Relaxed structures from a DFT study of interstitial C at the coincidence interface of C54 TiSi2(001) with Ta-terminated WC-type TaN(0001)

They can include metastable forms and reference structures, such as a clean host or a free molecule. Learned potentials proposed many of the starting structures, and made any amorphous part.

A slab (N57Si84Ta76Ti42), relaxed in r2SCAN with the first 59 atoms held:
259
Lattice="11.873 4.1324 0 2.3153 12.3972 0 0 0 34.83" pbc="T T F"
N 11.844 4.145 13.745
N 8.96 4.377 13.738
N 6.085 4.59 13.733
N 10.556 6.762 13.746
N 7.686 6.989 13.722
N 4.837 7.207 13.717
N 1.982 7.398 13.747
N 12.201 9.172 13.735
N 6.466 9.595 13.705
N 3.54 9.807 13.711
N 9.671 14.342 13.713
N 4.454 2.196 13.775
N 1.575 2.393 13.783
N 3.201 4.788 13.755
N 9.325 9.377 13.777
N 10.945 11.767 13.788
N 8.063 11.978 13.762
N 5.159 12.203 13.761
N 12.563 14.166 13.763
Ta 7.452 3.585 15.12
Ta 4.952 8.907 15.101
Ta 4.6 3.892 15.247
Ta 1.677 4.059 15.21
Ta 11.893 5.793 15.221
Ta 8.993 6.063 15.205
Ta 6.201 6.26 15.228
Ta 3.402 6.442 15.21
Ta 10.73 8.451 15.205
Ta 7.803 8.623 15.22
Ta 2.095 9.028 15.248
Ta 12.369 10.837 15.216
Ta 6.556 11.261 15.179
Ta 3.634 11.432 15.209
Ta 11.091 13.462 15.218
Ta 8.157 13.649 15.183
Ta 2.965 1.464 15.34
Ta 9.436 11.041 15.331
Ta 12.641 15.888 15.252
Si 10.111 5.504 17.448
Si 2.297 7.098 17.423
Si 11.968 9.564 17.449
Si 7.32 9.838 17.435
Si 5.025 10.939 17.399
Si 9.688 13.972 17.405
Si 5.088 2.686 17.46
Si 5.08 5.472 17.479
Si 7.348 7.04 17.46
Si 12.4 7.008 17.458
Ti 7.539 4.386 17.619
Ti 4.884 8.118 17.614
Si 2.646 9.87 17.597
Si 12.076 15.005 17.581
Ti 2.792 4.176 17.679
Ti 9.619 8.371 17.657
Ti 11.904 12.332 17.666
Ti 2.766 12.532 17.655
Ti 7.364 12.45 17.655
Si 2.771 1.491 17.88
Si 9.625 11.016 17.877
Ta 0.613 1.605 5.038
N 10.735 5.952 5.758
Ta 7.454 3.626 6.498
Ta 4.53 3.843 6.513
Ta 1.68 3.94 6.542
Ta 8.883 5.963 6.472
Ta 6.105 6.252 6.498
Ta 3.28 6.465 6.505
Ta 7.841 8.623 6.509
Ta 4.915 8.899 6.496
Ta 2.046 9.132 6.497
Ta 12.298 10.744 6.508
Ta 9.442 10.969 6.51
Ta 6.568 11.251 6.5
Ta 3.644 11.574 6.514
Ta 11.074 13.428 6.497
Ta 8.177 13.641 6.51
Ta 12.767 15.966 6.516
Ta 2.945 1.485 6.556
Ta 10.735 8.058 6.582
N 4.497 2.192 7.999
N 8.958 4.405 7.984
N 6.068 4.582 7.967
N 3.202 4.8 7.988
N 7.664 6.974 7.99
N 4.792 7.198 7.973
N 1.918 7.407 7.965
N 12.17 9.108 7.991
N 9.333 9.331 7.974
N 6.438 9.587 7.963
N 3.55 9.8 7.969
N 10.938 11.747 7.969
N 8.07 11.964 7.969
N 5.18 12.194 8.008
N 12.551 14.181 7.95
N 9.674 14.366 7.974
N 1.665 2.428 8.093
N 14.166 16.507 8.058
Ta 2.985 1.468 9.431
Ta 7.466 3.646 9.392
Ta 4.59 3.859 9.41
Ta 1.71 4.073 9.422
Ta 11.989 5.813 9.355
Ta 9.084 6.057 9.397
Ta 6.187 6.254 9.393
Ta 3.31 6.468 9.399
Ta 10.699 8.427 9.429
Ta 7.819 8.639 9.396
Ta 4.931 8.866 9.39
Ta 2.051 9.08 9.393
Ta 12.31 10.812 9.4
Ta 9.439 11.028 9.402
Ta 6.558 11.251 9.402
Ta 3.671 11.47 9.409
Ta 11.054 13.43 9.393
Ta 8.177 13.642 9.406
Ta 12.665 15.834 9.4
N 4.816 7.196 10.845
N 6.44 9.589 10.848
N 4.474 2.19 10.877
N 1.588 2.402 10.875
N 11.848 4.157 10.857
N 8.965 4.373 10.85
N 6.085 4.584 10.852
N 3.205 4.8 10.868
N 10.586 6.763 10.867
N 7.696 6.979 10.85
N 1.938 7.414 10.855
N 12.202 9.157 10.877
N 9.316 9.378 10.867
N 3.551 9.805 10.851
N 10.934 11.762 10.859
N 8.061 11.976 10.861
N 5.175 12.197 10.877
N 12.55 14.159 10.857
N 9.672 14.368 10.851
Ta 2.967 1.466 12.338
Ta 7.468 3.64 12.289
Ta 4.584 3.855 12.315
Ta 1.704 4.075 12.322
Ta 11.955 5.821 12.304
Ta 9.084 6.039 12.298
Ta 6.199 6.253 12.294
Ta 3.325 6.465 12.304
Ta 10.699 8.43 12.313
Ta 7.823 8.654 12.302
Ta 4.94 8.866 12.281
Ta 2.057 9.082 12.305
Ta 12.32 10.821 12.313
Ta 9.443 11.039 12.331
Ta 6.558 11.259 12.303
Ta 3.669 11.476 12.304
Ta 11.055 13.425 12.308
Ta 8.171 13.642 12.308
Ta 12.662 15.823 12.31
Ti 3.792 6.25 19.619
Ti 8.613 6.256 19.618
Si 8.686 3.513 19.706
Si 6.183 4.847 19.686
Si 10.972 4.84 19.722
Si 1.404 4.875 19.694
Si 11 7.625 19.681
Si 6.228 7.655 19.691
Si 3.727 8.99 19.703
Ti 6.154 10.379 19.697
Si 13.292 11.802 19.724
Ti 8.565 14.522 19.712
Ti 1.461 2.146 19.805
Si 3.918 3.479 19.78
Si 8.488 9.027 19.77
Ti 10.943 10.355 19.8
Si 3.855 11.782 19.791
Si 8.531 11.794 19.829
Si 6.194 13.109 19.831
Si 10.865 13.124 19.804
Ti 13.3 14.52 19.778
Si 3.785 4.879 21.843
Si 8.549 4.878 21.834
Ti 6.202 6.246 21.836
Si 3.845 7.625 21.826
Si 8.611 7.627 21.838
Si 6.131 8.969 21.842
Si 1.451 0.724 21.9
Ti 3.849 2.13 21.917
Si 1.504 3.545 21.906
Si 6.272 3.532 21.863
Ti 1.434 6.25 21.864
Ti 10.97 6.251 21.867
Si 10.898 8.954 21.897
Ti 3.788 10.365 21.875
Ti 8.55 10.371 21.911
Si 6.193 11.745 21.895
Si 10.945 11.778 21.895
Si 13.27 13.122 21.88
Si 8.518 13.153 21.906
Ti 10.918 14.547 21.884
Si 13.321 15.912 21.888
Si 4.966 6.916 23.949
Si 0.314 1.438 24.011
Si 2.602 2.803 24.038
Si 7.371 2.813 24.025
Ti 5.016 4.188 23.988
Ti 9.774 4.196 23.994
Si 2.662 5.562 24.016
Si 7.426 5.573 23.997
Si 9.719 6.934 23.991
Ti 2.627 8.309 23.99
Ti 7.371 8.309 23.98
Ti 12.13 8.312 24.024
Si 5.027 9.7 23.968
Si 9.79 9.697 24.029
Si 2.578 11.072 24.015
Si 7.336 11.066 24.001
Si 12.091 11.055 23.984
Ti 4.99 12.457 24.013
Ti 9.736 12.454 24.019
Si 12.143 13.841 23.978
Si 7.39 13.85 24.003
Si 5.049 2.792 26.124
Si 4.991 5.593 26.104
Si 9.786 5.578 26.123
Si 2.551 6.943 26.14
Si 7.306 6.949 26.131
Si 12.129 6.92 26.145
Ti 4.977 8.303 26.088
Si 2.675 9.699 26.14
Si 7.38 9.726 26.115
Si 12.095 9.733 26.128
Si 4.98 11.028 26.119
Ti 7.378 12.461 26.122
Ti 12.114 12.453 26.103
Si 12.129 15.175 26.11
Si 2.73 1.422 26.164
Ti 2.629 4.181 26.228
Ti 7.408 4.199 26.216
Ti 9.739 8.302 26.193
Si 9.676 11.062 26.164
Ti 2.618 12.458 26.196
Si 9.803 13.831 26.159
Ti 1.513 2.114 28.243
Si 6.001 5.004 28.25
Ti 3.728 6.234 28.247
Ti 8.513 6.247 28.217
Si 8.383 9.009 28.233
Si 3.976 11.741 28.236
Si 4.031 3.38 28.265
Si 8.792 3.368 28.253
Si 10.788 4.946 28.276
Si 1.244 5 28.26
Si 11.106 7.552 28.288
Si 6.124 7.67 28.298
Si 3.84 8.933 28.28
Ti 6.183 10.38 28.296
Ti 10.854 10.374 28.286
Si 8.525 11.839 28.306
Si 13.244 11.835 28.309
Si 6.221 13.097 28.324
Si 10.998 13.071 28.318
Ti 8.625 14.545 28.259
Ti 13.379 14.533 28.262

A slab (CN57Si84Ta76Ti42), relaxed in r2SCAN with the first 59 atoms held:
260
Lattice="11.873 4.1324 0 2.3153 12.3972 0 0 0 34.83" pbc="T T F"
N 11.844 4.145 13.745
N 8.96 4.377 13.738
N 6.085 4.59 13.733
N 10.556 6.762 13.746
N 7.686 6.989 13.722
N 4.837 7.207 13.717
N 1.982 7.398 13.747
N 12.201 9.172 13.735
N 6.466 9.595 13.705
N 3.54 9.807 13.711
N 9.671 14.342 13.713
N 4.454 2.196 13.775
N 1.575 2.393 13.783
N 3.201 4.788 13.755
N 9.325 9.377 13.777
N 10.945 11.767 13.788
N 8.063 11.978 13.762
N 5.159 12.203 13.761
N 12.563 14.166 13.763
Ta 7.452 3.585 15.12
Ta 4.952 8.907 15.101
Ta 4.6 3.892 15.247
Ta 1.677 4.059 15.21
Ta 11.893 5.793 15.221
Ta 8.993 6.063 15.205
Ta 6.201 6.26 15.228
Ta 3.402 6.442 15.21
Ta 10.73 8.451 15.205
Ta 7.803 8.623 15.22
Ta 2.095 9.028 15.248
Ta 12.369 10.837 15.216
Ta 6.556 11.261 15.179
Ta 3.634 11.432 15.209
Ta 11.091 13.462 15.218
Ta 8.157 13.649 15.183
Ta 2.965 1.464 15.34
Ta 9.436 11.041 15.331
Ta 12.641 15.888 15.252
Si 10.111 5.504 17.448
Si 2.297 7.098 17.423
Si 11.968 9.564 17.449
Si 7.32 9.838 17.435
Si 5.025 10.939 17.399
Si 9.688 13.972 17.405
Si 5.088 2.686 17.46
Si 5.08 5.472 17.479
Si 7.348 7.04 17.46
Si 12.4 7.008 17.458
Ti 7.539 4.386 17.619
Ti 4.884 8.118 17.614
Si 2.646 9.87 17.597
Si 12.076 15.005 17.581
Ti 2.792 4.176 17.679
Ti 9.619 8.371 17.657
Ti 11.904 12.332 17.666
Ti 2.766 12.532 17.655
Ti 7.364 12.45 17.655
Si 2.771 1.491 17.88
Si 9.625 11.016 17.877
Ta 2.973 1.469 6.51
Ta 7.47 3.642 6.503
Ta 4.588 3.86 6.507
Ta 1.707 4.078 6.51
Ta 11.966 5.819 6.509
Ta 9.086 6.036 6.504
Ta 6.204 6.253 6.501
Ta 3.323 6.47 6.504
Ta 10.701 8.429 6.508
Ta 7.821 8.647 6.503
Ta 4.939 8.864 6.5
Ta 2.058 9.081 6.504
Ta 12.316 10.82 6.508
Ta 9.436 11.039 6.509
Ta 6.555 11.258 6.506
Ta 3.674 11.475 6.505
Ta 11.05 13.43 6.507
Ta 8.169 13.648 6.508
Ta 12.666 15.823 6.506
N 4.471 2.192 7.983
N 1.591 2.411 7.985
N 11.849 4.152 7.981
N 8.969 4.368 7.977
N 6.086 4.585 7.976
N 3.206 4.802 7.981
N 10.585 6.762 7.981
N 7.704 6.979 7.975
N 4.822 7.195 7.974
N 1.941 7.413 7.979
N 12.2 9.153 7.983
N 9.32 9.373 7.981
N 6.439 9.59 7.975
N 3.556 9.807 7.976
N 10.934 11.763 7.983
N 8.055 11.981 7.982
N 5.172 12.2 7.981
N 12.549 14.155 7.979
N 9.668 14.371 7.98
Ta 2.971 1.469 9.411
Ta 7.468 3.642 9.397
Ta 4.586 3.858 9.404
Ta 1.707 4.077 9.408
Ta 11.964 5.819 9.407
Ta 9.084 6.036 9.399
Ta 6.204 6.253 9.395
Ta 3.322 6.469 9.399
Ta 10.7 8.429 9.405
Ta 7.821 8.647 9.398
Ta 4.939 8.864 9.392
Ta 2.058 9.08 9.4
Ta 12.316 10.82 9.406
Ta 9.436 11.039 9.409
Ta 6.554 11.258 9.401
Ta 3.672 11.475 9.401
Ta 11.05 13.429 9.404
Ta 8.168 13.647 9.404
Ta 12.665 15.823 9.402
N 4.823 7.195 10.845
N 6.442 9.592 10.847
N 3.555 9.808 10.849
N 4.466 2.191 10.867
N 1.59 2.409 10.869
N 11.846 4.152 10.86
N 8.968 4.368 10.852
N 6.084 4.584 10.852
N 3.205 4.799 10.859
N 10.582 6.762 10.859
N 7.703 6.98 10.851
N 1.944 7.412 10.858
N 12.2 9.154 10.862
N 9.322 9.376 10.861
N 10.935 11.761 10.864
N 8.057 11.98 10.861
N 5.171 12.204 10.863
N 12.551 14.155 10.859
N 9.668 14.368 10.854
Ta 2.965 1.468 12.334
Ta 7.467 3.639 12.291
Ta 4.583 3.855 12.313
Ta 1.704 4.075 12.317
Ta 11.957 5.819 12.316
Ta 9.082 6.037 12.303
Ta 6.2 6.252 12.294
Ta 3.327 6.464 12.304
Ta 10.699 8.433 12.312
Ta 7.825 8.654 12.299
Ta 4.942 8.866 12.281
Ta 2.059 9.081 12.308
Ta 12.321 10.821 12.314
Ta 9.443 11.039 12.332
Ta 6.557 11.261 12.303
Ta 3.67 11.477 12.304
Ta 11.054 13.424 12.311
Ta 8.168 13.643 12.307
Ta 12.662 15.821 12.311
Ti 3.794 6.252 19.616
Ti 8.615 6.257 19.62
Si 8.684 3.512 19.708
Si 10.973 4.841 19.721
Si 1.407 4.88 19.696
Si 6.187 4.851 19.687
Si 11.001 7.628 19.678
Si 6.232 7.657 19.693
Si 3.725 8.989 19.703
Ti 6.154 10.377 19.696
Si 13.295 11.803 19.725
Ti 8.564 14.52 19.714
Ti 1.463 2.147 19.8
Si 3.916 3.478 19.773
Si 8.487 9.025 19.775
Ti 10.944 10.357 19.805
Si 3.852 11.778 19.788
Si 8.531 11.789 19.832
Si 6.194 13.102 19.827
Si 10.862 13.119 19.812
Ti 13.297 14.518 19.778
Si 3.797 4.883 21.831
Si 8.555 4.881 21.836
Ti 6.203 6.252 21.839
Si 3.845 7.625 21.826
Si 8.622 7.628 21.844
Si 6.132 8.97 21.849
Si 1.455 0.722 21.886
Ti 3.857 2.127 21.901
Si 6.274 3.534 21.857
Si 1.502 3.55 21.892
Ti 1.425 6.256 21.868
Ti 10.968 6.258 21.862
Si 10.893 8.958 21.908
Ti 3.796 10.358 21.873
Ti 8.554 10.367 21.92
Si 6.202 11.742 21.895
Si 10.95 11.775 21.915
Si 8.525 13.148 21.909
Si 13.265 13.122 21.886
Ti 10.925 14.541 21.893
Si 13.313 15.913 21.882
Si 0.309 1.446 23.98
Si 2.612 2.788 23.999
Si 7.372 2.82 24.002
Ti 5.019 4.195 23.982
Ti 9.782 4.195 23.999
Si 2.67 5.571 23.966
Si 7.446 5.59 23.982
Si 4.977 6.94 23.97
Si 9.734 6.942 24.027
Ti 2.626 8.307 23.988
Ti 7.383 8.314 23.98
Ti 12.15 8.322 24.021
Si 5.031 9.7 23.997
Si 12.076 11.048 24.037
Si 2.575 11.06 23.971
Si 7.332 11.052 24.005
Ti 4.982 12.447 24.002
Ti 9.725 12.446 24.033
Si 12.135 13.813 24.019
Si 7.385 13.851 24.003
Si 9.804 9.694 24.056
Si 2.729 1.44 26.143
Si 5.005 2.802 26.133
Ti 2.655 4.19 26.115
Si 5.057 5.585 26.107
Si 2.616 6.918 26.107
Si 7.368 6.945 26.131
Si 12.18 6.894 26.123
Si 2.595 9.719 26.102
Si 7.362 9.712 26.12
Si 4.924 11.061 26.135
Ti 2.611 12.444 26.101
Ti 7.349 12.448 26.118
Si 9.728 13.881 26.14
Si 12.064 15.181 26.128
Ti 7.423 4.212 26.171
Si 9.872 5.56 26.163
Ti 4.992 8.316 26.159
Si 12.181 9.675 26.192
Si 9.652 11.074 26.199
Ti 12.08 12.434 26.224
Ti 9.775 8.314 26.253
Si 3.878 3.544 28.241
Si 6.107 4.95 28.247
Ti 3.856 6.287 28.242
Ti 8.677 6.362 28.227
Si 1.578 7.493 28.243
Si 3.649 9.077 28.211
Ti 1.582 2.093 28.285
Ti 6.197 2.178 28.289
Si 8.782 3.548 28.268
Si 1.496 4.84 28.328
Si 11.073 4.804 28.335
Si 11.301 7.456 28.338
Si 6.282 7.562 28.274
Si 8.235 9.138 28.348
Ti 10.867 10.273 28.253
Ti 6.072 10.363 28.254
Si 3.755 11.808 28.289
Si 6.207 13.033 28.304
Si 10.677 13.18 28.272
Ti 13.252 14.473 28.262
Si 8.45 11.809 28.352
C 9.788 8.328 28.664

A slab (CN57Si84Ta76Ti42), relaxed in r2SCAN with the first 59 atoms held:
260
Lattice="11.873 4.1324 0 2.3153 12.3972 0 0 0 34.83" pbc="T T F"
N 11.844 4.145 13.745
N 8.96 4.377 13.738
N 6.085 4.59 13.733
N 10.556 6.762 13.746
N 7.686 6.989 13.722
N 4.837 7.207 13.717
N 1.982 7.398 13.747
N 12.201 9.172 13.735
N 6.466 9.595 13.705
N 3.54 9.807 13.711
N 9.671 14.342 13.713
N 4.454 2.196 13.775
N 1.575 2.393 13.783
N 3.201 4.788 13.755
N 9.325 9.377 13.777
N 10.945 11.767 13.788
N 8.063 11.978 13.762
N 5.159 12.203 13.761
N 12.563 14.166 13.763
Ta 7.452 3.585 15.12
Ta 4.952 8.907 15.101
Ta 4.6 3.892 15.247
Ta 1.677 4.059 15.21
Ta 11.893 5.793 15.221
Ta 8.993 6.063 15.205
Ta 6.201 6.26 15.228
Ta 3.402 6.442 15.21
Ta 10.73 8.451 15.205
Ta 7.803 8.623 15.22
Ta 2.095 9.028 15.248
Ta 12.369 10.837 15.216
Ta 6.556 11.261 15.179
Ta 3.634 11.432 15.209
Ta 11.091 13.462 15.218
Ta 8.157 13.649 15.183
Ta 2.965 1.464 15.34
Ta 9.436 11.041 15.331
Ta 12.641 15.888 15.252
Si 10.111 5.504 17.448
Si 2.297 7.098 17.423
Si 11.968 9.564 17.449
Si 7.32 9.838 17.435
Si 5.025 10.939 17.399
Si 9.688 13.972 17.405
Si 5.088 2.686 17.46
Si 5.08 5.472 17.479
Si 7.348 7.04 17.46
Si 12.4 7.008 17.458
Ti 7.539 4.386 17.619
Ti 4.884 8.118 17.614
Si 2.646 9.87 17.597
Si 12.076 15.005 17.581
Ti 2.792 4.176 17.679
Ti 9.619 8.371 17.657
Ti 11.904 12.332 17.666
Ti 2.766 12.532 17.655
Ti 7.364 12.45 17.655
Si 2.771 1.491 17.88
Si 9.625 11.016 17.877
Ta 2.973 1.469 6.51
Ta 7.47 3.642 6.503
Ta 4.588 3.86 6.507
Ta 1.707 4.078 6.51
Ta 11.966 5.819 6.509
Ta 9.086 6.036 6.504
Ta 6.204 6.253 6.501
Ta 3.323 6.47 6.504
Ta 10.701 8.429 6.508
Ta 7.821 8.647 6.503
Ta 4.939 8.864 6.5
Ta 2.058 9.081 6.504
Ta 12.316 10.82 6.508
Ta 9.436 11.039 6.509
Ta 6.555 11.258 6.506
Ta 3.674 11.475 6.506
Ta 11.05 13.43 6.507
Ta 8.169 13.648 6.508
Ta 12.666 15.823 6.506
N 4.471 2.192 7.983
N 1.591 2.411 7.985
N 11.849 4.152 7.981
N 8.969 4.368 7.977
N 6.086 4.585 7.976
N 3.206 4.802 7.981
N 10.585 6.762 7.981
N 7.704 6.979 7.975
N 4.822 7.195 7.974
N 1.941 7.413 7.979
N 12.2 9.153 7.983
N 9.32 9.373 7.981
N 6.439 9.59 7.975
N 3.556 9.807 7.976
N 10.934 11.763 7.983
N 8.055 11.981 7.982
N 5.172 12.2 7.981
N 12.549 14.155 7.98
N 9.668 14.371 7.98
Ta 2.971 1.469 9.411
Ta 7.468 3.642 9.397
Ta 4.586 3.859 9.404
Ta 1.707 4.077 9.408
Ta 11.964 5.819 9.407
Ta 9.084 6.036 9.399
Ta 6.204 6.253 9.395
Ta 3.322 6.469 9.399
Ta 10.7 8.429 9.405
Ta 7.821 8.647 9.398
Ta 4.939 8.864 9.392
Ta 2.058 9.08 9.4
Ta 12.316 10.82 9.406
Ta 9.436 11.039 9.409
Ta 6.554 11.258 9.401
Ta 3.672 11.475 9.402
Ta 11.05 13.429 9.404
Ta 8.168 13.647 9.404
Ta 12.665 15.823 9.402
N 4.823 7.195 10.845
N 6.442 9.592 10.847
N 3.555 9.808 10.849
N 4.466 2.191 10.867
N 1.59 2.409 10.869
N 11.846 4.152 10.86
N 8.968 4.368 10.852
N 6.084 4.584 10.852
N 3.205 4.799 10.859
N 10.582 6.762 10.859
N 7.703 6.98 10.851
N 1.944 7.412 10.858
N 12.2 9.154 10.862
N 9.322 9.376 10.861
N 10.935 11.761 10.864
N 8.057 11.98 10.861
N 5.171 12.204 10.863
N 12.551 14.155 10.859
N 9.668 14.368 10.854
Ta 2.965 1.468 12.335
Ta 7.467 3.639 12.291
Ta 4.583 3.855 12.313
Ta 1.704 4.075 12.317
Ta 11.957 5.819 12.316
Ta 9.082 6.037 12.303
Ta 6.2 6.252 12.294
Ta 3.327 6.464 12.304
Ta 10.699 8.433 12.312
Ta 7.825 8.654 12.299
Ta 4.942 8.866 12.282
Ta 2.059 9.081 12.308
Ta 12.321 10.821 12.314
Ta 9.443 11.039 12.332
Ta 6.557 11.261 12.303
Ta 3.67 11.477 12.304
Ta 11.054 13.424 12.311
Ta 8.168 13.643 12.307
Ta 12.662 15.821 12.311
Ti 3.792 6.251 19.618
Ti 8.614 6.256 19.62
Si 8.687 3.514 19.705
Si 6.183 4.849 19.69
Si 10.971 4.84 19.724
Si 1.405 4.876 19.694
Si 11.001 7.626 19.683
Si 6.231 7.657 19.696
Si 3.725 8.989 19.704
Ti 6.154 10.377 19.697
Si 13.292 11.803 19.724
Ti 8.565 14.522 19.713
Ti 1.462 2.147 19.803
Si 3.918 3.48 19.78
Si 8.487 9.025 19.773
Ti 10.942 10.355 19.8
Si 3.855 11.781 19.791
Si 8.53 11.792 19.83
Si 6.194 13.107 19.831
Si 10.866 13.123 19.805
Ti 13.3 14.521 19.775
Si 3.786 4.882 21.843
Si 8.553 4.878 21.838
Ti 6.2 6.247 21.845
Si 3.848 7.625 21.829
Si 8.609 7.628 21.847
Si 6.129 8.968 21.85
Si 1.45 0.724 21.896
Ti 3.851 2.131 21.914
Si 1.503 3.545 21.901
Si 6.275 3.53 21.863
Ti 1.432 6.251 21.862
Ti 10.968 6.255 21.869
Si 10.893 8.957 21.9
Ti 3.792 10.362 21.875
Ti 8.551 10.369 21.914
Si 6.199 11.743 21.897
Si 10.941 11.777 21.897
Si 13.266 13.122 21.877
Si 8.52 13.152 21.907
Ti 10.916 14.547 21.883
Si 13.32 15.916 21.884
Si 0.316 1.447 24.002
Si 2.606 2.807 24.036
Si 7.379 2.807 24.036
Ti 5.019 4.187 23.983
Ti 9.783 4.195 24.002
Si 2.664 5.565 24.012
Si 7.43 5.563 23.993
Si 4.961 6.92 23.971
Si 9.723 6.942 24.005
Ti 2.62 8.306 23.985
Ti 7.367 8.311 23.993
Ti 12.13 8.316 24.018
Si 5.027 9.704 23.994
Si 12.086 11.05 23.98
Si 2.575 11.064 24
Si 7.336 11.057 24.004
Ti 4.987 12.455 24.008
Ti 9.735 12.451 24.026
Si 7.39 13.849 24
Si 12.136 13.841 23.979
Si 9.781 9.697 24.05
Si 5.08 2.789 26.12
Si 5.007 5.569 26.104
Si 9.814 5.571 26.129
Si 2.538 6.945 26.134
Si 7.332 6.93 26.123
Si 12.154 6.933 26.132
Ti 4.97 8.291 26.133
Si 2.672 9.702 26.116
Si 7.326 9.739 26.137
Si 12.068 9.727 26.127
Si 4.926 11.054 26.126
Ti 12.093 12.433 26.094
Ti 7.378 12.469 26.112
Si 12.148 15.158 26.132
Si 2.748 1.428 26.157
Ti 2.639 4.188 26.218
Ti 7.44 4.192 26.223
Ti 9.714 8.311 26.233
Si 9.649 11.07 26.179
Ti 2.627 12.472 26.15
Si 9.818 13.83 26.173
Ti 1.568 2.183 28.238
Ti 3.712 6.187 28.219
Ti 8.569 6.248 28.22
Si 4.049 3.334 28.254
Si 8.849 3.388 28.276
Si 5.992 4.936 28.25
Si 1.23 5.044 28.256
Si 10.87 4.963 28.265
Si 6.263 7.536 28.261
Si 11.158 7.569 28.27
Si 3.668 8.798 28.295
Si 8.3 9.1 28.277
Ti 5.946 10.312 28.314
Ti 10.845 10.424 28.287
Si 8.384 11.758 28.345
Si 13.238 11.832 28.33
Si 3.944 11.963 28.3
Si 6.239 13.069 28.35
Si 11.094 13.143 28.333
Ti 8.628 14.487 28.278
Ti 13.532 14.583 28.306
C 3.796 10.38 29.156
